Relaxed point defects in TiC2N4 (Pbcn)

Each is one defect in a periodic cell, named by the atoms that it adds and removes. Nearby atoms may have rearranged, and its site needn't be the most stable one. Unless it was free, the lattice is the bulk crystal's, which may come from another functional.

Ti in place of one N atom (C32N63Ti17, charge +5), relaxed in r2SCAN+rVV10:
112
Lattice="9.2911 -7.3442 0 -9.2911 -7.3442 0 0 -7.3442 -10.9819" pbc="T T T"
N -3.386 -18.536 -10.596
N -1.088 -15.312 -10.631
N 8.163 -15.13 -10.616
C 7.079 -15.693 -10.421
C -2.267 -15.423 -10.432
N -3.755 -12.033 -10.42
C -2.298 -19.07 -10.33
N 6.023 -16.263 -10.281
C -2.495 -12.221 -10.318
N -3.488 -15.479 -10.193
N -1.338 -12.47 -10.232
N -1.238 -19.605 -10.103
Ti -4.628 -13.974 -9.706
Ti -4.605 -10.122 -9.69
Ti -4.656 -17.288 -9.603
Ti 0.131 -13.753 -9.603
Ti 9.2 -13.705 -9.568
N -5.83 -15.465 -9.109
N 3.237 -16.364 -8.998
N 1.309 -12.351 -9.03
N -7.589 -12.578 -8.907
C 2.189 -15.805 -8.808
C 2.344 -11.772 -8.844
C 2.25 -8.093 -8.834
C -6.451 -12.365 -8.699
N 1.109 -15.229 -8.569
N 3.419 -11.194 -8.602
N 1.072 -7.994 -8.596
N -3.603 -13.496 -7.96
N -1.215 -14.084 -7.897
C -2.395 -13.792 -7.892
N -3.718 -10.61 -7.943
N 5.642 -10.207 -7.893
N -1.088 -6.702 -7.905
C -2.47 -17.212 -7.652
C 7.069 -13.538 -7.693
C -2.611 -10.076 -7.671
N -1.34 -16.881 -7.453
N 5.99 -13.051 -7.538
N -1.547 -9.565 -7.447
Ti 4.6 -11.768 -6.874
Ti -0.01 -15.567 -6.822
Ti -0.12 -8.323 -6.83
Ti -4.721 -12.06 -6.734
N 3.25 -13.138 -6.479
N 1.272 -16.938 -6.287
N 1.236 -9.638 -6.277
C 2.184 -13.597 -6.177
N -5.916 -13.496 -6.193
C -6.955 -10.112 -6.126
C 2.348 -10.003 -6.01
C 2.232 -6.497 -6.029
N 1.081 -14.085 -5.858
N -5.842 -10.641 -5.927
N 1.057 -6.847 -5.857
N 3.501 -10.399 -5.741
N -3.595 -11.773 -5.232
N 5.688 -11.594 -5.187
N -1.138 -7.945 -5.155
N -1.087 -15.263 -5.136
C -2.42 -12.113 -4.955
C -2.276 -8.417 -4.956
C 6.825 -12.049 -4.938
C -2.2 -15.739 -4.847
N -3.368 -8.886 -4.806
N -1.304 -12.433 -4.707
N -1.373 -5.136 -4.707
N 6.01 -8.842 -4.591
Ti -4.687 -10.186 -4.167
Ti 0.012 -13.802 -4.127
Ti 4.659 -10.151 -4.071
Ti -0.01 -6.442 -4.142
N -6.039 -8.877 -3.67
N 1.306 -12.434 -3.568
N 1.366 -5.141 -3.58
N 3.346 -8.843 -3.44
C -7.106 -8.413 -3.392
C 2.414 -12.084 -3.307
C 2.248 -8.393 -3.292
C 2.456 -4.731 -3.31
N 1.085 -15.259 -3.085
N 1.105 -7.932 -3.1
N 3.574 -11.725 -3.017
N -5.698 -11.629 -3.037
N -3.549 -10.405 -2.501
N -1.065 -14.048 -2.39
N -1.035 -6.766 -2.4
N 5.785 -10.531 -2.304
C -2.408 -9.965 -2.245
C -2.187 -6.371 -2.16
C -2.169 -13.57 -2.063
C 6.906 -10.027 -2.095
N -1.312 -9.555 -1.995
N 7.981 -9.536 -1.908
N -3.306 -6.002 -1.928
N -3.237 -13.128 -1.749
Ti -0.002 -15.524 -1.408
Ti 0.069 -8.263 -1.441
Ti -4.606 -4.624 -1.444
Ti -4.609 -11.785 -1.35
N 1.382 -9.587 -0.805
N 1.347 -2.121 -0.751
N 3.323 -5.739 -0.682
C 2.446 -10.084 -0.576
C 2.464 -2.507 -0.567
C 2.247 -6.234 -0.52
C -6.961 -6.423 -0.403
N -5.75 -6.18 -0.405
N 1.139 -13.995 -0.322
N 3.551 -10.606 -0.309
N -5.661 -10.239 -0.333
N 1.119 -6.746 -0.303

Ti in place of one N atom (C32N63Ti17, charge +2, atomic moments summing to 0.8 μB), loosely relaxed in r2SCAN+rVV10:
112
Lattice="9.2911 -7.3442 0 -9.2911 -7.3442 0 0 -7.3442 -10.9819" pbc="T T T"
N -3.438 -18.531 -10.637
N -1.074 -15.272 -10.634
N 8.149 -15.118 -10.643
N -3.686 -11.953 -10.471
C -2.333 -19.064 -10.362
C 7.086 -15.698 -10.436
C -2.265 -15.433 -10.387
C -2.442 -12.188 -10.354
N 6.039 -16.287 -10.263
N -1.287 -12.446 -10.243
N -1.281 -19.579 -10.122
N -3.451 -15.528 -10.11
Ti -4.58 -10.156 -9.719
Ti -0.015 -21.006 -9.566
Ti -4.639 -17.223 -9.628
Ti 0.124 -13.781 -9.613
Ti -4.723 -13.742 -9.505
N -5.861 -15.584 -9.117
N 1.349 -12.398 -9.051
N 3.23 -16.43 -8.989
C -6.438 -12.562 -8.857
N -7.625 -12.549 -8.912
C 2.388 -11.825 -8.852
C 2.192 -15.855 -8.801
C 2.24 -8.148 -8.822
N 1.123 -15.261 -8.564
N 3.461 -11.251 -8.605
N 1.058 -7.987 -8.575
N -1.111 -14.053 -7.894
N -3.719 -10.575 -7.925
N 5.658 -10.229 -7.892
N -1.102 -6.708 -7.881
C -2.29 -13.747 -7.814
N -3.48 -13.442 -7.785
C -2.465 -17.21 -7.659
C 7.059 -13.557 -7.69
C -2.603 -10.066 -7.668
N -1.338 -16.861 -7.462
N 5.969 -13.075 -7.547
N -1.526 -9.578 -7.454
Ti 4.614 -11.782 -6.91
Ti -0.106 -8.302 -6.878
Ti 0.012 -15.573 -6.834
Ti -4.724 -12.061 -6.798
N 3.26 -13.147 -6.447
N 1.263 -16.938 -6.256
N 1.255 -9.623 -6.285
C 2.189 -13.599 -6.157
N -5.952 -13.465 -6.196
C -6.951 -10.093 -6.094
C 2.365 -9.996 -6.026
C 2.205 -6.477 -6.025
N -5.836 -10.601 -5.897
N 1.082 -14.079 -5.843
N 3.515 -10.399 -5.756
N 1.035 -6.84 -5.841
N -3.612 -11.741 -5.216
N 5.702 -11.589 -5.192
N -1.134 -7.952 -5.154
N -1.096 -15.257 -5.141
C -2.444 -12.104 -4.961
C -2.274 -8.412 -4.956
C -2.212 -15.728 -4.856
C 6.832 -12.051 -4.933
N -3.374 -8.866 -4.804
N -1.324 -12.44 -4.729
N -1.371 -5.143 -4.691
N 5.996 -8.828 -4.6
Ti -4.693 -10.186 -4.177
Ti -0.006 -13.788 -4.128
Ti 4.65 -10.162 -4.076
Ti -0.009 -6.466 -4.129
N 1.301 -12.426 -3.555
N -6.036 -8.849 -3.642
N 1.355 -5.156 -3.56
N 3.328 -8.859 -3.44
C -7.111 -8.393 -3.377
C 2.418 -12.085 -3.315
C 2.227 -8.41 -3.284
C 2.444 -4.725 -3.303
N 1.071 -15.25 -3.086
N 1.09 -7.949 -3.084
N 3.584 -11.731 -3.045
N -5.72 -11.609 -3.035
N -3.561 -10.398 -2.5
N -1.08 -14.039 -2.403
N -1.036 -6.782 -2.389
N 5.769 -10.536 -2.327
C -2.424 -9.963 -2.227
C -2.188 -6.386 -2.163
C -2.184 -13.56 -2.079
C 6.884 -10.022 -2.107
N -1.328 -9.562 -1.965
N -3.309 -6.012 -1.96
N 7.955 -9.521 -1.915
N -3.253 -13.115 -1.774
Ti -0.009 -15.504 -1.383
Ti 0.047 -8.272 -1.371
Ti -4.619 -4.667 -1.429
Ti -4.613 -11.759 -1.312
N 1.357 -9.622 -0.796
N 1.305 -2.138 -0.753
N 3.347 -5.757 -0.681
C 2.435 -10.104 -0.589
C 2.429 -2.51 -0.568
C -6.975 -6.402 -0.47
C 2.273 -6.264 -0.528
N -5.778 -6.152 -0.515
N 1.123 -13.997 -0.347
N 3.552 -10.6 -0.346
N -5.699 -10.235 -0.345
N 1.153 -6.783 -0.32

Ti in place of one N atom (C32N63Ti17, charge +4, atomic moments summing to 0.9 μB), loosely relaxed in r2SCAN+rVV10:
112
Lattice="9.2911 -7.3442 0 -9.2911 -7.3442 0 0 -7.3442 -10.9819" pbc="T T T"
N -3.4 -18.571 -10.615
N -1.103 -15.269 -10.637
N 8.168 -15.122 -10.625
N -3.708 -11.926 -10.459
C 7.076 -15.663 -10.428
C -2.282 -15.435 -10.395
C -2.31 -19.095 -10.341
N 6.008 -16.208 -10.278
C -2.464 -12.166 -10.346
N -1.311 -12.438 -10.242
N -1.245 -19.618 -10.099
N -3.479 -15.547 -10.114
Ti 4.699 -17.447 -9.705
Ti -4.69 -13.865 -9.652
Ti -4.65 -17.252 -9.607
Ti 0.106 -13.749 -9.617
Ti 9.217 -13.703 -9.564
N -5.868 -15.594 -9.14
N 3.224 -16.376 -8.995
N 1.331 -12.379 -9.042
N -7.61 -12.579 -8.909
C 2.229 -8.157 -8.852
C 2.175 -15.817 -8.809
C -6.445 -12.487 -8.765
C 2.371 -11.811 -8.845
N 1.097 -15.241 -8.572
N 3.449 -11.243 -8.598
N 1.049 -7.99 -8.604
N -1.195 -14.061 -7.903
C -2.374 -13.752 -7.871
N -3.574 -13.443 -7.896
N -3.733 -10.582 -7.933
N 5.656 -10.244 -7.892
N -1.088 -6.709 -7.899
C -2.467 -17.223 -7.652
C 7.068 -13.557 -7.685
C -2.616 -10.065 -7.671
N 5.983 -13.083 -7.526
N -1.543 -9.57 -7.456
N -1.342 -16.87 -7.449
Ti 4.606 -11.781 -6.885
Ti -0.102 -8.327 -6.859
Ti -0.011 -15.557 -6.835
Ti -4.701 -12.05 -6.72
N 3.26 -13.153 -6.459
N 1.276 -16.921 -6.28
N 1.245 -9.647 -6.295
C 2.189 -13.602 -6.169
N -5.919 -13.468 -6.184
C -6.951 -10.095 -6.119
C 2.356 -10.01 -6.026
C 2.234 -6.488 -6.026
N 1.079 -14.079 -5.856
N -5.838 -10.624 -5.92
N 1.065 -6.856 -5.855
N 3.507 -10.405 -5.751
N -3.59 -11.765 -5.208
N 5.698 -11.588 -5.185
N -1.129 -7.957 -5.164
N -1.095 -15.245 -5.14
C -2.265 -8.427 -4.958
C -2.21 -15.72 -4.855
C -2.411 -12.101 -4.941
C 6.83 -12.051 -4.935
N -3.358 -8.892 -4.8
N -1.293 -12.416 -4.701
N -1.371 -5.147 -4.706
N 5.998 -8.822 -4.603
Ti -4.689 -10.183 -4.156
Ti 0.022 -13.802 -4.125
Ti 4.654 -10.144 -4.076
Ti -0.012 -6.463 -4.141
N -6.029 -8.862 -3.657
N 1.318 -12.434 -3.565
N 1.361 -5.158 -3.574
N 3.33 -8.846 -3.447
C -7.099 -8.402 -3.385
C 2.426 -12.077 -3.308
C 2.229 -8.403 -3.288
C 2.449 -4.739 -3.31
N 1.089 -15.253 -3.084
N 1.088 -7.946 -3.089
N 3.583 -11.71 -3.022
N -5.708 -11.63 -3.039
N -3.56 -10.412 -2.494
N -1.055 -14.042 -2.393
N -1.048 -6.778 -2.406
N 5.782 -10.511 -2.319
C -2.421 -9.972 -2.227
C -2.193 -6.368 -2.161
C -2.166 -13.575 -2.073
C 6.903 -10.009 -2.101
N -1.327 -9.565 -1.969
N 7.978 -9.521 -1.906
N -3.306 -5.983 -1.931
N -3.241 -13.142 -1.771
Ti 0.008 -15.52 -1.396
Ti 0.04 -8.262 -1.406
Ti -4.601 -4.612 -1.432
Ti -4.616 -11.801 -1.341
N 1.36 -9.601 -0.794
N 1.35 -2.122 -0.755
N 3.333 -5.774 -0.693
C 2.433 -10.08 -0.574
C 2.463 -2.524 -0.567
C 2.252 -6.261 -0.529
C -6.961 -6.404 -0.423
N -5.757 -6.149 -0.445
N 1.139 -13.99 -0.32
N 3.549 -10.582 -0.317
N -5.672 -10.274 -0.336
N 1.123 -6.762 -0.315

C in place of one N atom (C33N63Ti16, charge -1), relaxed in r2SCAN+rVV10:
112
Lattice="9.2911 -7.3442 0 -9.2911 -7.3442 0 0 -7.3442 -10.9819" pbc="T T T"
N 8.225 -15.297 -10.67
N -3.545 -11.585 -10.663
N -3.603 -18.945 -10.645
N -1.08 -15.27 -10.647
C -2.471 -19.403 -10.403
C -2.215 -15.709 -10.399
C 7.076 -15.712 -10.402
C -2.414 -12.029 -10.409
N -1.379 -19.837 -10.195
N -3.317 -16.128 -10.184
N 5.975 -16.098 -10.157
N -1.316 -12.453 -10.183
Ti 0.001 -13.797 -9.599
Ti -4.668 -10.17 -9.569
Ti 4.635 -10.117 -9.611
Ti -0.017 -6.46 -9.618
N 3.329 -16.086 -9.043
N -8.063 -12.472 -9.039
N 1.328 -12.444 -9.041
N 3.32 -8.772 -9.042
C 2.229 -15.68 -8.822
C -6.958 -12.033 -8.818
C 2.427 -12.027 -8.819
C 2.217 -8.357 -8.818
N 1.083 -15.253 -8.572
C -5.764 -11.59 -8.569
N 3.562 -11.587 -8.568
N 1.081 -7.927 -8.567
N -1.079 -14.124 -7.908
N -3.525 -10.444 -7.886
N 5.729 -10.448 -7.906
N -1.102 -6.806 -7.895
C -2.426 -17.352 -7.657
C -2.221 -13.685 -7.654
C 7.06 -13.702 -7.648
C -2.388 -10.019 -7.639
N -1.326 -16.934 -7.437
N -3.317 -13.27 -7.434
N 5.962 -13.268 -7.431
N -1.283 -9.615 -7.412
Ti 0.003 -15.58 -6.878
Ti -4.671 -11.895 -6.912
Ti 4.649 -11.922 -6.867
Ti 0.011 -8.239 -6.852
N 1.325 -16.922 -6.295
N 3.318 -13.253 -6.289
N 1.342 -9.582 -6.279
N -5.953 -13.276 -6.224
C 2.215 -13.672 -6.076
C -6.865 -9.992 -6.073
C 2.443 -10 -6.07
C 2.235 -6.346 -6.033
N 1.079 -14.11 -5.833
N -5.729 -10.428 -5.817
N 3.58 -10.439 -5.829
N 1.084 -6.776 -5.809
N -1.082 -15.259 -5.159
N 5.733 -11.592 -5.156
N -3.542 -11.56 -5.117
N -1.081 -7.915 -5.146
C -2.217 -15.697 -4.91
C -2.416 -12.009 -4.888
C 6.868 -12.032 -4.905
C -2.222 -8.342 -4.9
N -1.311 -12.447 -4.692
N 5.973 -8.772 -4.69
N -3.327 -8.746 -4.681
N -1.322 -5.104 -4.684
Ti -0.008 -13.777 -4.125
Ti -4.645 -10.111 -4.126
Ti 4.653 -10.119 -4.119
Ti 0.008 -6.451 -4.118
N 1.334 -12.445 -3.547
N -5.97 -8.763 -3.543
N 3.323 -8.777 -3.545
N 1.319 -5.096 -3.543
C 2.437 -12.031 -3.333
C 2.223 -8.358 -3.327
C -7.074 -8.345 -3.332
C 2.421 -4.675 -3.332
N 1.08 -15.254 -3.089
N -5.735 -11.58 -3.088
N 3.575 -11.595 -3.089
N 1.088 -7.917 -3.078
N -1.088 -14.112 -2.414
N -3.575 -10.42 -2.391
N 5.733 -10.447 -2.418
N -1.078 -6.777 -2.406
C -2.222 -13.667 -2.168
C -2.433 -9.995 -2.151
C 6.872 -10.009 -2.178
C -2.214 -6.337 -2.16
N -3.322 -13.241 -1.954
N 7.975 -9.592 -1.973
N -1.325 -9.59 -1.94
N -3.316 -5.916 -1.946
Ti -0.008 -15.579 -1.368
Ti -4.657 -11.908 -1.379
Ti 4.65 -11.911 -1.372
Ti 0.008 -8.253 -1.37
N 1.331 -9.588 -0.809
N -5.969 -5.904 -0.809
N 3.312 -5.911 -0.819
N 1.319 -2.25 -0.816
C 2.44 -9.999 -0.599
C -7.069 -6.328 -0.589
C 2.213 -6.334 -0.593
C 2.421 -2.659 -0.592
N 3.578 -10.426 -0.362
N -8.201 -6.775 -0.345
N 1.082 -6.777 -0.338
N 3.558 -3.093 -0.34
